Relaxed structures from a DFT study of the aqueous cleavage of the Si-O bond of Si(OH)2F-OSi(OH)3 (a cluster model of SiO2) by HF2⁻; 3 further explicit waters

They can include metastable forms and fragments. Learned potentials proposed many of the starting structures.

The reactants' complex (3 F, 12 H, 9 O and 2 Si atoms, charge -1, singlet), relaxed in B3LYP-D4 in a continuum of water:
26
pbc="F F F"
O -0.725 1.066 -1.55
Si 0.883 0.81 -1.465
O 1.569 1.865 -2.51
O 1.281 -0.698 -1.925
O 1.384 1.102 0.062
Si 1.901 0.618 1.519
O 2.485 -0.891 1.475
O 0.794 0.895 2.663
F 3.148 1.549 1.929
F -1.488 -0.114 2.136
F 1.042 -2.406 0.008
O -2.353 -1.141 -1.624
O -2.047 1.905 0.551
O -1.305 -2.001 0.597
H -1.203 1.452 -0.751
H 2.511 1.765 -2.716
H 1.19 -1.424 -1.247
H 1.967 -1.56 0.936
H -0.119 0.499 2.517
H -0.305 -2.186 0.376
H -2.165 -1.727 -2.374
H -1.781 -0.347 -1.76
H -1.674 2.701 0.96
H -1.877 1.173 1.201
H -1.743 -1.708 -0.273
H -1.371 -1.198 1.266

The products' complex (3 F, 12 H, 9 O and 2 Si atoms, charge -1, singlet), relaxed in B3LYP-D4 in a continuum of water:
26
pbc="F F F"
O 1.307 0.206 -1.845
Si 0.945 1.763 -1.459
O 1.403 2.071 0.076
O 1.702 2.815 -2.465
O -0.622 2.077 -1.761
Si 1.254 -1.472 1.696
O 1.717 0.128 1.91
O -0.225 -1.859 1.054
F 2 -1.409 0.135
F 2.304 -2.672 2.082
F 0.612 -1.546 3.267
O -2.282 -0.196 1.756
O -0.858 -1.63 -1.618
O -2.566 0.438 -0.855
H 1.685 -0.368 -1.14
H 1.517 1.341 0.737
H 2.667 2.873 -2.41
H 1.461 0.496 2.769
H -1.568 -0.863 1.6
H -0.335 -1.847 0.071
H -3.014 -0.692 2.151
H -0.131 -1.051 -1.922
H -1.589 -0.996 -1.446
H -2.573 0.261 0.123
H -3.479 0.643 -1.106
H -1.333 1.489 -1.398

An intermediate (3 F, 12 H, 9 O and 2 Si atoms, charge -1, singlet), relaxed in B3LYP-D4 in a continuum of water:
26
pbc="F F F"
O -1.884 -1.335 -2.618
Si -1.536 -0.786 -1.109
O -2.083 0.743 -0.91
O -2.297 -1.787 -0.061
O 0.07 -0.875 -0.911
Si 1.486 -0.176 -1.437
O 2.393 -0.917 -2.627
O 1.97 1.242 -0.657
F 0.675 0.795 -2.593
F -2.493 -0.672 2.366
F 2.377 -1.113 -0.271
O -0.288 2.289 0.434
O 1.492 -1.175 2.28
O -0.499 0.586 2.543
H -2.804 -1.555 -2.825
H -1.487 1.388 -0.456
H -2.425 -1.44 0.852
H 2.174 -0.605 -3.517
H 2.557 1.087 0.098
H 0.587 2.077 0.022
H -0.334 3.254 0.518
H -0.431 1.25 1.808
H 1.841 -1.179 1.36
H 2.256 -0.964 2.839
H 0.271 -0.041 2.431
H -1.587 -0.088 2.442

An intermediate (3 F, 12 H, 9 O and 2 Si atoms, charge -1, singlet), relaxed in B3LYP-D4 in a continuum of water:
26
pbc="F F F"
O 1.65 -0.241 2.447
Si 1.377 -0.538 0.869
O 2.062 0.586 -0.088
O 1.981 -1.996 0.482
O -0.283 -0.508 0.635
Si -1.76 0.019 1.723
O -1.586 1.588 1.278
O -0.931 -0.666 2.998
F -3.105 0.365 2.678
F -2.646 -0.962 0.767
F -0.749 -1.045 -1.635
O -0.766 1.309 -2.824
O 0.224 2.457 -0.605
O 1.359 -2.597 -2.077
H 0.846 -0.403 2.991
H 1.506 1.386 -0.282
H 1.866 -2.283 -0.464
H -0.906 1.847 0.614
H -1.385 -0.591 3.851
H -0.559 -0.757 -0.406
H -0.764 0.391 -2.448
H -0.141 1.283 -3.564
H -0.132 2.151 -1.484
H 0.35 3.415 -0.672
H 1.945 -2.176 -2.725
H 0.545 -2.034 -2.058
